Relaxed structures from a DFT study of Ti on Si's site at the Si core of the basal 30° Shockley partial in SiC (P63mc)

They can include metastable forms and reference structures, such as a clean host or a free molecule. Learned potentials proposed many of the starting structures, and made any amorphous part.

The defect in the dipole's cell (C448Si447Ti), relaxed in r2SCAN:
896
Lattice="19.1785 -20.1684 -0.681 18.2296 20.1684 0.7312 0 0 12.3107" pbc="T T T"
Si 11.867 0.265 0.045
Si 20.806 -2.198 0.135
C 15.392 -0.33 0.085
C 17.271 -17.957 0.193
Si 20.835 -17.332 0.197
C 20.887 -15.442 0.25
C 20.893 -5.354 0.243
Si 19.101 -4.729 0.229
C 19.043 -2.834 0.159
C 24.442 -2.805 0.177
Si 15.488 -2.219 0.192
Si 26.235 -2.156 0.223
C 15.553 -15.435 0.285
Si 19.113 -14.809 0.26
C 19.141 -12.913 0.291
C 24.501 -12.927 0.316
Si 15.585 -12.288 0.324
Si 20.925 -12.29 0.292
C 15.592 -10.404 0.324
C 20.931 -10.398 0.303
Si 17.368 -9.772 0.302
Si 22.713 -9.763 0.326
C 17.361 -7.879 0.284
C 22.704 -7.862 0.32
Si 15.581 -7.261 0.298
Si 20.917 -7.245 0.285
C 15.56 -5.376 0.27
Si 13.78 -4.756 0.31
Si 24.477 -4.703 0.279
C 13.739 -2.863 0.275
Si 10.249 -2.318 0.336
C 13.806 -12.904 0.362
C 10.257 -10.391 0.425
C 26.288 -10.404 0.388
Si 12.036 -9.775 0.374
C 12.033 -7.893 0.355
Si 10.253 -7.286 0.416
Si 26.286 -7.219 0.403
C 10.249 -5.414 0.42
C 26.284 -5.314 0.376
Si 28.072 -9.771 0.456
C 28.07 -7.861 0.484
Si 8.479 -4.785 0.495
C 8.486 -2.906 0.535
C 31.685 -5.356 0.606
Si 29.91 -4.706 0.559
C 29.979 -2.809 0.639
Si 8.666 0.248 0.592
C 3.221 -2.845 0.667
Si 4.999 -2.221 0.651
Si 31.775 -2.194 0.709
C 5.074 -0.327 0.749
C 31.889 -0.298 0.844
Si 3.326 0.313 0.779
Si 35.424 0.321 0.841
Si 30.15 0.342 0.916
C 3.425 2.203 0.875
Si 7.05 2.788 0.939
C 8.847 2.115 0.99
C 30.205 2.241 1.025
Si 33.741 2.845 0.962
C 7.09 4.685 0.997
Si 5.303 5.338 0.966
Si 7.112 7.86 1.043
Si 28.482 2.969 1.136
Si 10.697 5.297 1.123
Si 32.018 5.374 1.068
C 10.69 7.211 1.126
C 28.491 4.825 1.158
Si 26.71 5.42 1.234
C 26.709 7.297 1.227
Si 12.473 7.851 1.208
Si 28.488 7.904 1.169
C 12.467 9.751 1.22
Si 24.927 10.399 1.225
C 24.929 12.28 1.222
C 24.999 2.246 1.303
C 12.496 4.684 1.259
C 23.183 4.752 1.316
Si 16.076 5.35 1.327
Si 21.404 5.372 1.338
C 16.052 7.246 1.284
C 21.384 7.264 1.307
Si 17.828 7.876 1.304
Si 23.154 7.896 1.281
C 17.819 9.765 1.293
C 23.15 9.776 1.264
Si 14.251 10.388 1.264
Si 19.598 10.399 1.292
C 14.258 12.288 1.286
C 19.606 12.292 1.3
Si 12.478 12.918 1.254
Si 17.83 12.914 1.31
Si 23.159 12.908 1.269
C 17.857 14.804 1.342
C 23.175 14.791 1.301
Si 16.086 15.437 1.344
Si 21.412 15.431 1.338
Si 25.075 0.345 1.419
C 14.339 2.19 1.421
C 19.703 2.217 1.423
Si 12.523 2.786 1.353
Si 17.915 2.838 1.423
Si 23.223 2.863 1.363
C 17.864 4.726 1.356
C 16.138 17.333 1.406
Si 17.927 17.963 1.421
C 23.342 -0.3 1.514
Si 19.802 0.322 1.53
C 18.006 19.859 1.498
C 18.055 -0.321 1.572
Si 14.449 0.298 1.598
C 19.932 -17.959 1.722
Si 18.168 -17.329 1.741
C 16.389 -2.846 1.731
C 21.728 -2.823 1.691
Si 18.144 -2.209 1.684
Si 23.502 -2.184 1.682
C 12.661 -0.352 1.693
C 18.216 -15.439 1.794
Si 16.447 -14.805 1.824
Si 21.792 -14.815 1.798
C 21.818 -12.916 1.829
Si 18.251 -12.29 1.834
C 18.259 -10.402 1.84
Si 20.038 -9.768 1.839
C 14.694 -7.881 1.846
C 20.029 -7.872 1.825
Si 18.246 -7.253 1.816
C 18.222 -5.365 1.779
C 23.582 -5.336 1.82
Si 16.438 -4.739 1.791
Si 21.781 -4.719 1.774
C 27.214 -2.725 1.847
Si 12.826 -2.234 1.806
C 16.471 -12.913 1.854
Si 12.924 -12.276 1.912
Si 23.606 -12.294 1.852
C 12.927 -10.398 1.905
C 23.609 -10.397 1.871
Si 14.702 -9.772 1.866
Si 25.393 -9.762 1.919
C 25.387 -7.852 1.928
Si 12.913 -7.267 1.882
Si 23.597 -7.232 1.864
C 12.893 -5.38 1.866
Si 11.113 -4.758 1.942
Si 27.195 -4.66 1.918
C 11.065 -2.832 1.95
Si 9.364 -9.775 1.972
C 9.362 -7.899 1.96
Si 7.59 -7.276 2.021
Si 28.968 -7.227 2.041
C 7.598 -5.401 2.044
C 28.981 -5.321 2.062
Si 5.839 -4.75 2.105
Si 7.665 -2.259 2.117
Si 32.589 -4.724 2.169
C 5.876 -2.856 2.164
C 32.648 -2.827 2.243
Si 2.35 -2.208 2.218
Si 29.062 -2.163 2.161
C 7.826 -0.367 2.195
Si 34.441 -2.202 2.275
C 2.421 -0.313 2.295
Si 0.669 0.319 2.319
Si 6.026 0.287 2.278
Si 27.634 0.546 2.342
C 34.526 -0.306 2.37
Si 32.768 0.329 2.407
C 6.125 2.175 2.446
Si 4.344 2.82 2.431
C 29.276 -0.293 2.458
C 32.847 2.219 2.497
C 4.394 4.713 2.489
Si 9.78 2.727 2.62
Si 31.094 2.861 2.566
C 9.791 4.646 2.627
C 31.126 4.75 2.612
Si 8 5.31 2.561
C 8.008 7.222 2.587
C 27.62 2.366 2.698
Si 29.371 5.418 2.689
C 29.377 7.295 2.7
Si 9.793 7.849 2.655
C 9.788 9.754 2.684
Si 11.571 10.391 2.749
Si 25.851 2.916 2.814
C 25.827 4.79 2.79
Si 13.394 5.329 2.8
Si 24.054 5.397 2.839
C 13.375 7.23 2.762
C 18.721 7.255 2.849
C 24.043 7.282 2.817
Si 15.154 7.865 2.811
Si 20.494 7.884 2.844
Si 25.818 7.904 2.773
C 15.145 9.758 2.809
C 20.487 9.77 2.828
C 25.815 9.777 2.756
Si 16.927 10.393 2.83
Si 22.263 10.402 2.808
C 11.572 12.298 2.777
C 16.935 12.29 2.844
C 22.269 12.29 2.81
Si 15.156 12.914 2.834
Si 20.497 12.915 2.839
C 11.606 2.136 2.896
C 22.354 2.23 2.921
Si 15.237 2.824 2.948
Si 20.574 2.848 2.946
C 15.19 4.713 2.866
C 20.526 4.736 2.889
Si 18.744 5.361 2.887
C 15.185 14.806 2.868
C 20.519 14.801 2.871
Si 18.752 15.435 2.891
C 18.799 17.33 2.949
C 26.05 -0.249 2.979
Si 22.443 0.335 3.036
C 17.035 2.206 2.972
C 15.4 -0.334 3.129
C 20.696 -0.311 3.086
Si 17.145 0.311 3.085
C 19.046 -2.834 3.236
Si 20.811 -2.199 3.208
C 17.271 -17.956 3.271
Si 20.837 -17.333 3.273
C 20.888 -15.442 3.327
Si 19.114 -14.809 3.338
C 15.561 -5.376 3.345
C 20.893 -5.354 3.32
Si 19.102 -4.729 3.306
C 13.739 -2.867 3.331
C 24.446 -2.787 3.258
Si 15.487 -2.222 3.256
Si 26.235 -2.117 3.292
Si 11.79 0.255 3.294
C 15.553 -15.434 3.362
C 13.806 -12.904 3.44
C 19.141 -12.914 3.368
C 24.499 -12.924 3.393
Si 15.585 -12.288 3.4
Si 20.925 -12.29 3.369
C 15.592 -10.404 3.399
C 20.931 -10.399 3.381
Si 17.368 -9.772 3.379
Si 22.713 -9.764 3.403
C 12.033 -7.893 3.432
C 17.361 -7.88 3.36
C 22.704 -7.863 3.397
Si 15.581 -7.262 3.375
Si 20.916 -7.245 3.362
C 26.283 -5.301 3.445
Si 13.781 -4.758 3.383
Si 24.479 -4.69 3.357
C 10.257 -10.389 3.503
C 26.288 -10.404 3.466
Si 12.037 -9.775 3.45
Si 28.071 -9.769 3.533
Si 10.253 -7.287 3.484
Si 26.285 -7.213 3.476
C 10.247 -5.416 3.491
C 28.068 -7.856 3.561
Si 8.476 -4.791 3.584
Si 29.897 -4.7 3.637
C 8.473 -2.917 3.646
Si 10.228 -2.317 3.597
C 31.676 -5.351 3.683
C 3.222 -2.844 3.739
C 29.942 -2.804 3.71
Si 5.001 -2.221 3.72
Si 31.755 -2.188 3.785
C 5.083 -0.326 3.793
Si 3.33 0.312 3.836
Si 8.593 0.263 3.841
C 31.864 -0.293 3.937
Si 35.426 0.321 3.919
C 3.428 2.202 3.949
Si 30.105 0.352 4.007
Si 7.036 2.803 4.024
Si 33.741 2.846 4.04
Si 5.3 5.343 4.044
C 8.812 2.139 4.086
C 30.205 2.24 4.108
C 7.082 4.696 4.077
Si 32.019 5.374 4.145
Si 7.111 7.86 4.121
C 10.217 -0.507 4.159
Si 28.474 2.928 4.222
C 28.486 4.803 4.239
Si 10.699 5.297 4.198
C 10.691 7.212 4.203
Si 28.487 7.907 4.246
C 12.502 4.688 4.33
Si 26.712 5.417 4.311
C 26.71 7.296 4.304
Si 12.473 7.852 4.285
C 12.466 9.753 4.297
C 23.15 9.777 4.341
Si 14.25 10.389 4.342
Si 24.927 10.4 4.302
C 24.93 12.282 4.298
Si 12.474 12.922 4.331
Si 23.16 12.909 4.344
C 24.995 2.265 4.377
Si 12.536 2.796 4.425
Si 23.22 2.868 4.437
C 17.862 4.725 4.434
C 23.18 4.756 4.393
Si 16.075 5.348 4.405
Si 21.403 5.374 4.415
C 16.052 7.245 4.362
C 21.383 7.266 4.384
Si 17.827 7.876 4.381
Si 23.154 7.898 4.358
C 17.819 9.765 4.37
Si 19.597 10.399 4.369
C 14.255 12.29 4.363
C 19.605 12.292 4.378
Si 17.83 12.914 4.388
C 17.857 14.804 4.421
C 23.176 14.792 4.374
Si 16.086 15.437 4.422
Si 21.412 15.431 4.413
Si 25.106 0.374 4.483
C 14.355 2.191 4.493
C 19.7 2.216 4.5
Si 17.912 2.836 4.501
C 16.141 17.333 4.485
Si 17.928 17.964 4.499
C 18.036 -0.32 4.65
C 23.357 -0.287 4.577
Si 19.791 0.321 4.607
C 18.006 19.859 4.577
C 12.845 -0.367 4.75
Si 14.534 0.298 4.66
C 19.935 -17.96 4.799
Si 18.169 -17.33 4.818
Si 21.781 -4.716 4.85
C 16.377 -2.843 4.807
C 21.727 -2.819 4.765
Si 18.136 -2.209 4.759
Si 23.498 -2.172 4.754
C 18.216 -15.44 4.872
Si 16.446 -14.806 4.902
Si 21.789 -14.811 4.877
C 16.47 -12.912 4.932
C 21.817 -12.914 4.907
Si 18.251 -12.29 4.912
Si 23.606 -12.294 4.93
C 18.258 -10.402 4.917
C 23.61 -10.397 4.949
Si 14.707 -9.777 4.943
Si 20.037 -9.768 4.916
C 14.705 -7.894 4.923
C 20.027 -7.872 4.902
Si 18.244 -7.253 4.893
Si 23.596 -7.23 4.939
C 12.927 -5.419 4.943
C 18.219 -5.364 4.856
C 23.58 -5.335 4.894
Si 16.433 -4.738 4.869
C 27.193 -2.726 4.904
Si 12.871 -2.261 4.88
Si 12.924 -12.274 4.989
C 12.928 -10.397 4.982
Si 25.393 -9.76 4.995
C 9.365 -7.891 5.039
C 25.387 -7.847 5.004
Si 12.93 -7.286 4.96
Si 11.153 -4.838 5.017
Si 27.187 -4.654 4.992
C 11.166 -3.009 5.019
Si 9.366 -9.771 5.051
Si 7.588 -7.278 5.1
Si 28.965 -7.224 5.119
C 7.59 -5.405 5.125
C 28.973 -5.319 5.14
Si 5.829 -4.756 5.184
Si 32.587 -4.724 5.244
C 5.844 -2.87 5.244
Si 7.602 -2.251 5.199
Si 29.023 -2.148 5.236
C 32.644 -2.828 5.311
Si 2.357 -2.209 5.296
Si 34.44 -2.201 5.348
C 7.614 -0.357 5.296
C 2.44 -0.313 5.372
C 34.53 -0.306 5.444
Si 0.677 0.318 5.396
Si 5.929 0.303 5.369
C 29.165 -0.262 5.517
Si 32.776 0.331 5.475
C 6.101 2.189 5.526
Si 4.334 2.832 5.511
C 32.85 2.221 5.574
Si 31.097 2.863 5.639
C 4.388 4.721 5.567
Si 8.002 5.311 5.638
Si 9.799 2.74 5.687
C 9.796 4.653 5.703
C 31.127 4.752 5.689
C 8.008 7.222 5.665
Si 9.793 7.849 5.733
C 27.589 2.377 5.771
Si 29.372 5.422 5.758
C 13.374 7.229 5.841
C 29.377 7.297 5.774
Si 25.818 7.905 5.85
C 9.788 9.755 5.761
C 25.816 9.78 5.833
Si 11.57 10.392 5.827
C 10.243 -0.515 5.899
Si 25.834 2.938 5.885
C 15.188 4.713 5.947
C 25.822 4.805 5.868
Si 13.392 5.326 5.881
Si 24.049 5.404 5.916
C 18.721 7.256 5.926
C 24.041 7.287 5.894
Si 15.154 7.865 5.889
Si 20.493 7.886 5.921
C 15.144 9.758 5.886
C 20.487 9.771 5.906
Si 16.926 10.394 5.907
Si 22.263 10.403 5.885
C 11.57 12.3 5.855
C 16.934 12.29 5.922
C 22.27 12.292 5.888
Si 15.155 12.914 5.912
Si 20.498 12.915 5.917
C 15.183 14.806 5.945
C 20.521 14.802 5.949
C 25.941 -0.273 6.031
C 11.637 2.154 5.955
C 22.353 2.234 5.996
Si 15.234 2.823 6.029
Si 20.573 2.849 6.023
C 20.526 4.738 5.966
Si 18.744 5.362 5.964
Si 18.754 15.436 5.968
C 18.803 17.331 6.027
Si 22.445 0.34 6.101
Si 27.589 0.557 6.127
C 17.033 2.207 6.054
C 15.392 -0.33 6.24
C 20.697 -0.31 6.156
Si 11.867 0.265 6.201
Si 17.142 0.312 6.183
C 17.271 -17.957 6.349
C 19.04 -2.834 6.307
C 24.422 -2.797 6.334
Si 15.488 -2.219 6.346
Si 20.801 -2.198 6.278
Si 20.835 -17.332 6.352
C 15.552 -15.435 6.441
C 20.887 -15.442 6.406
Si 19.113 -14.809 6.416
C 19.141 -12.913 6.446
Si 20.925 -12.29 6.448
C 17.361 -7.879 6.439
Si 20.916 -7.244 6.439
C 15.56 -5.376 6.425
C 20.892 -5.354 6.395
Si 19.1 -4.728 6.381
Si 24.469 -4.694 6.434
C 13.739 -2.863 6.43
Si 26.195 -2.124 6.351
C 13.805 -12.904 6.518
C 24.502 -12.926 6.471
Si 15.584 -12.288 6.479
C 15.592 -10.404 6.48
C 20.931 -10.398 6.459
C 26.288 -10.402 6.544
Si 12.037 -9.775 6.529
Si 17.368 -9.772 6.457
Si 22.713 -9.763 6.48
C 12.033 -7.893 6.51
C 22.704 -7.863 6.473
Si 15.581 -7.261 6.453
C 26.277 -5.298 6.522
Si 13.78 -4.756 6.466
Si 10.249 -2.318 6.492
C 10.257 -10.391 6.58
Si 28.071 -9.767 6.61
C 28.067 -7.854 6.639
Si 10.253 -7.286 6.571
Si 26.284 -7.21 6.553
C 10.249 -5.414 6.576
Si 8.479 -4.785 6.651
Si 29.898 -4.697 6.709
C 8.486 -2.906 6.691
Si 8.666 0.248 6.747
C 31.676 -5.35 6.759
C 3.222 -2.845 6.823
C 29.952 -2.799 6.77
Si 4.999 -2.221 6.807
Si 31.764 -2.191 6.853
C 5.074 -0.327 6.905
Si 3.326 0.313 6.934
C 31.882 -0.296 6.997
Si 35.424 0.321 6.996
C 3.426 2.203 7.03
Si 30.143 0.344 7.068
C 8.847 2.115 7.145
Si 7.05 2.788 7.094
Si 33.74 2.845 7.118
Si 5.303 5.339 7.121
C 30.202 2.242 7.179
C 7.09 4.685 7.153
Si 32.017 5.374 7.223
Si 7.112 7.861 7.199
Si 28.481 2.975 7.29
C 28.49 4.83 7.312
Si 10.698 5.297 7.279
C 10.69 7.212 7.281
Si 28.488 7.904 7.324
C 24.985 2.277 7.447
C 12.496 4.684 7.414
Si 26.709 5.422 7.389
C 16.052 7.246 7.439
C 26.708 7.299 7.383
Si 12.473 7.853 7.363
Si 23.153 7.898 7.436
C 12.465 9.754 7.374
C 17.819 9.765 7.448
C 23.15 9.777 7.419
Si 14.25 10.389 7.419
Si 19.597 10.399 7.447
Si 24.927 10.399 7.381
C 14.255 12.29 7.441
C 24.929 12.28 7.377
Si 12.474 12.923 7.409
Si 23.16 12.908 7.424
Si 12.523 2.786 7.509
Si 23.215 2.876 7.515
C 17.864 4.727 7.511
C 23.177 4.761 7.471
Si 16.076 5.35 7.482
Si 21.4 5.377 7.493
C 21.382 7.267 7.462
Si 17.828 7.876 7.459
C 19.605 12.292 7.455
Si 17.83 12.915 7.465
C 17.856 14.804 7.497
C 23.175 14.791 7.456
Si 16.085 15.438 7.498
Si 21.412 15.431 7.493
Si 25.051 0.386 7.559
C 14.339 2.19 7.576
C 19.703 2.217 7.578
Si 17.915 2.838 7.579
C 16.137 17.333 7.56
Si 17.926 17.964 7.576
C 18.054 -0.321 7.726
C 23.328 -0.289 7.665
Si 19.801 0.322 7.684
C 18.005 19.859 7.653
C 21.703 -2.819 7.833
Si 18.144 -2.21 7.837
Si 23.47 -2.176 7.826
C 12.661 -0.352 7.848
Si 14.45 0.298 7.754
C 19.932 -17.959 7.877
Si 18.167 -17.329 7.896
C 18.216 -15.439 7.949
C 18.223 -5.364 7.934
Si 16.439 -4.739 7.946
Si 21.775 -4.715 7.926
C 16.389 -2.846 7.885
C 27.244 -2.735 7.915
Si 16.446 -14.805 7.979
Si 21.793 -14.814 7.954
C 16.471 -12.913 8.009
C 21.819 -12.915 7.985
Si 18.251 -12.29 7.99
Si 23.606 -12.293 8.007
C 18.259 -10.402 7.995
C 23.61 -10.395 8.026
Si 14.702 -9.772 8.021
Si 20.038 -9.768 7.994
C 14.694 -7.881 8.001
C 20.029 -7.871 7.98
Si 12.913 -7.266 8.037
Si 18.246 -7.252 7.971
Si 23.594 -7.232 8.016
C 12.893 -5.38 8.021
C 23.575 -5.34 7.969
Si 12.826 -2.234 7.962
Si 12.924 -12.275 8.067
C 12.927 -10.398 8.06
Si 9.364 -9.775 8.128
Si 25.394 -9.758 8.074
C 9.362 -7.899 8.116
C 25.388 -7.844 8.083
Si 11.113 -4.758 8.098
Si 27.193 -4.654 8.062
C 11.066 -2.832 8.105
Si 7.59 -7.276 8.176
Si 28.967 -7.223 8.196
C 7.598 -5.401 8.2
C 28.978 -5.316 8.217
Si 5.839 -4.75 8.261
Si 32.587 -4.723 8.322
C 5.877 -2.856 8.319
Si 7.665 -2.259 8.272
Si 29.071 -2.158 8.317
C 32.641 -2.826 8.39
Si 2.35 -2.208 8.373
Si 34.438 -2.201 8.427
C 7.826 -0.367 8.351
Si 6.026 0.287 8.433
C 2.421 -0.313 8.45
C 34.524 -0.306 8.524
Si 0.669 0.319 8.474
Si 27.63 0.558 8.48
C 29.27 -0.291 8.616
Si 32.765 0.329 8.561
C 6.125 2.175 8.601
Si 4.344 2.82 8.586
C 4.394 4.714 8.644
C 32.846 2.219 8.652
Si 31.093 2.86 8.721
Si 8.001 5.31 8.716
C 8.008 7.222 8.742
Si 9.78 2.727 8.775
C 9.791 4.646 8.782
C 31.125 4.749 8.768
Si 29.37 5.418 8.845
Si 9.793 7.85 8.81
C 9.787 9.756 8.839
C 27.621 2.375 8.851
C 25.826 4.792 8.946
C 13.375 7.23 8.917
C 29.376 7.295 8.855
Si 25.817 7.904 8.929
C 25.815 9.777 8.912
Si 11.57 10.392 8.904
C 11.571 12.3 8.933
Si 25.848 2.917 8.967
C 15.19 4.713 9.022
C 20.525 4.738 9.045
Si 13.395 5.329 8.955
Si 18.744 5.362 9.043
Si 24.053 5.399 8.994
C 18.72 7.256 9.004
C 24.043 7.283 8.973
Si 15.154 7.865 8.966
Si 20.493 7.885 8.999
C 15.145 9.758 8.963
C 20.486 9.771 8.984
Si 16.927 10.394 8.985
Si 22.263 10.403 8.963
C 16.934 12.291 8.999
C 22.269 12.291 8.966
Si 15.156 12.914 8.989
Si 20.497 12.915 8.995
C 15.183 14.807 9.022
C 20.519 14.801 9.027
Si 18.752 15.436 9.046
C 26.013 -0.165 9.079
C 11.606 2.136 9.051
C 17.036 2.206 9.128
C 22.354 2.234 9.077
Si 15.238 2.824 9.104
Si 20.574 2.849 9.102
C 18.798 17.33 9.104
C 20.693 -0.31 9.242
Si 17.146 0.311 9.241
Si 22.438 0.339 9.19
C 15.401 -0.334 9.285
C 17.271 -17.957 9.426
Si 20.837 -17.333 9.428
C 19.042 -2.833 9.392
C 24.33 -2.816 9.39
Si 15.488 -2.222 9.412
Si 20.805 -2.198 9.363
Si 11.79 0.255 9.449
C 15.553 -15.434 9.517
C 20.888 -15.442 9.483
Si 19.114 -14.809 9.493
C 19.141 -12.914 9.524
C 24.499 -12.923 9.548
Si 20.925 -12.29 9.525
C 20.931 -10.398 9.536
Si 17.369 -9.772 9.534
C 17.361 -7.879 9.515
Si 15.582 -7.261 9.53
Si 20.917 -7.243 9.517
C 15.561 -5.376 9.5
C 20.893 -5.352 9.475
Si 13.781 -4.758 9.538
Si 19.101 -4.728 9.462
Si 24.457 -4.692 9.509
C 13.74 -2.867 9.487
Ti 26.244 -2.133 9.515
C 13.806 -12.904 9.595
Si 15.585 -12.288 9.555
C 15.592 -10.404 9.554
C 26.288 -10.403 9.621
Si 12.036 -9.775 9.605
Si 22.713 -9.763 9.558
C 12.033 -7.893 9.588
C 22.704 -7.863 9.552
Si 10.253 -7.287 9.639
Si 26.285 -7.204 9.633
C 10.248 -5.416 9.646
C 26.283 -5.276 9.608
C 10.256 -10.39 9.658
Si 28.071 -9.767 9.688
C 28.067 -7.854 9.717
Si 8.476 -4.791 9.739
C 31.68 -5.354 9.837
Si 29.903 -4.705 9.794
C 8.474 -2.917 9.801
Si 10.228 -2.317 9.752
C 3.222 -2.844 9.894
C 29.954 -2.807 9.867
Si 5 -2.221 9.876
Si 31.762 -2.19 9.939
C 5.083 -0.326 9.948
Si 3.33 0.312 9.991
Si 8.593 0.263 9.996
C 31.864 -0.295 10.092
Si 35.426 0.321 10.074
C 3.428 2.202 10.105
Si 30.105 0.348 10.166
C 8.812 2.139 10.241
Si 7.036 2.803 10.179
Si 33.741 2.846 10.195
C 7.082 4.696 10.232
Si 5.3 5.344 10.199
C 10.217 -0.507 10.314
C 30.205 2.238 10.264
Si 32.018 5.374 10.3
Si 7.111 7.861 10.276
Si 28.475 2.927 10.377
C 28.486 4.802 10.396
Si 10.699 5.297 10.353
C 10.691 7.212 10.357
Si 12.474 7.851 10.44
Si 28.487 7.906 10.403
C 24.995 2.265 10.538
C 12.502 4.688 10.485
C 23.181 4.755 10.549
Si 26.712 5.414 10.467
C 16.052 7.245 10.517
C 21.384 7.266 10.54
C 26.709 7.294 10.461
Si 17.827 7.876 10.537
Si 23.154 7.897 10.514
C 12.467 9.751 10.451
C 17.819 9.765 10.526
C 23.15 9.777 10.497
Si 14.251 10.388 10.497
Si 19.597 10.399 10.525
Si 24.927 10.4 10.458
C 14.257 12.289 10.518
C 19.605 12.292 10.533
C 24.93 12.282 10.454
Si 12.477 12.92 10.487
Si 17.83 12.914 10.543
Si 23.16 12.909 10.5
C 23.175 14.792 10.529
Si 25.1 0.37 10.632
C 14.356 2.191 10.648
Si 12.536 2.796 10.58
Si 23.22 2.868 10.595
C 17.863 4.725 10.59
Si 16.075 5.348 10.56
Si 21.403 5.374 10.571
C 17.856 14.804 10.575
Si 16.086 15.437 10.576
Si 21.412 15.431 10.569
C 16.138 17.333 10.638
C 23.353 -0.288 10.734
C 19.701 2.216 10.657
Si 17.913 2.836 10.657
Si 17.927 17.963 10.654
C 18.006 19.859 10.732
C 18.037 -0.32 10.807
Si 14.535 0.297 10.816
Si 19.792 0.321 10.765
C 21.713 -2.819 10.931
Si 18.138 -2.209 10.918
Si 23.482 -2.175 10.914
C 12.846 -0.367 10.905
C 19.935 -17.96 10.954
Si 18.168 -17.33 10.973
C 18.216 -15.44 11.027
Si 21.789 -14.811 11.032
Si 18.245 -7.252 11.049
C 18.22 -5.364 11.013
Si 16.434 -4.737 11.025
Si 21.778 -4.716 11.009
C 16.379 -2.842 10.965
Si 12.872 -2.261 11.035
Si 16.446 -14.806 11.057
C 16.47 -12.912 11.087
C 21.817 -12.913 11.063
Si 12.924 -12.275 11.144
Si 18.251 -12.29 11.067
Si 23.606 -12.293 11.086
C 12.928 -10.397 11.138
C 18.259 -10.402 11.073
C 23.61 -10.396 11.104
Si 14.707 -9.777 11.099
Si 20.038 -9.768 11.072
C 14.705 -7.894 11.079
C 20.028 -7.871 11.058
Si 12.93 -7.287 11.115
Si 23.596 -7.232 11.096
C 12.927 -5.419 11.098
C 23.578 -5.338 11.053
Si 9.366 -9.771 11.206
Si 25.394 -9.759 11.15
C 9.365 -7.891 11.194
C 25.388 -7.846 11.159
Si 11.153 -4.838 11.172
Si 27.222 -4.678 11.177
C 11.166 -3.009 11.175
C 27.316 -2.801 11.188
Si 7.588 -7.278 11.255
Si 28.976 -7.236 11.276
C 7.59 -5.405 11.28
C 28.996 -5.343 11.298
Si 5.829 -4.756 11.339
Si 32.59 -4.726 11.4
C 5.844 -2.87 11.399
Si 7.602 -2.251 11.354
Si 29.069 -2.168 11.426
C 32.648 -2.83 11.469
Si 2.357 -2.209 11.451
Si 34.441 -2.202 11.504
C 7.614 -0.357 11.451
C 2.44 -0.313 11.527
Si 5.929 0.303 11.525
C 34.532 -0.307 11.599
Si 0.677 0.318 11.551
Si 32.778 0.33 11.63
C 29.176 -0.272 11.681
C 6.101 2.189 11.681
C 32.85 2.22 11.729
Si 4.333 2.832 11.666
C 4.388 4.721 11.722
Si 9.799 2.74 11.843
Si 31.097 2.862 11.795
C 31.127 4.751 11.844
Si 8.002 5.311 11.793
C 8.008 7.222 11.82
C 27.593 2.366 11.926
C 9.796 4.653 11.858
Si 29.372 5.42 11.914
C 29.377 7.296 11.93
Si 9.793 7.848 11.888
C 9.789 9.754 11.916
Si 25.839 2.926 12.046
C 25.823 4.796 12.026
Si 13.392 5.325 12.036
C 13.374 7.228 11.996
Si 15.154 7.864 12.044
Si 25.818 7.904 12.005
C 15.145 9.757 12.041
C 25.816 9.779 11.989
Si 11.573 10.388 11.982
Si 22.263 10.403 12.041
C 11.578 12.292 12.011
C 22.27 12.292 12.043
C 10.243 -0.515 12.054
C 11.637 2.154 12.11
C 15.188 4.713 12.103
C 20.527 4.736 12.122
Si 18.745 5.361 12.12
Si 24.051 5.4 12.072
C 18.721 7.255 12.082
C 24.042 7.284 12.05
Si 20.494 7.884 12.077
C 20.487 9.77 12.062
Si 16.927 10.393 12.063
C 16.935 12.289 12.077
Si 15.157 12.913 12.067
Si 20.498 12.915 12.072
C 15.185 14.805 12.1
C 20.521 14.802 12.104
Si 18.753 15.436 12.123
C 25.958 -0.303 12.174
C 17.033 2.206 12.21
C 22.357 2.23 12.155
Si 15.234 2.823 12.184
Si 20.576 2.848 12.18
C 18.802 17.331 12.182
C 20.701 -0.31 12.317
Si 17.142 0.312 12.339
Si 22.451 0.336 12.262
Si 27.597 0.545 12.288
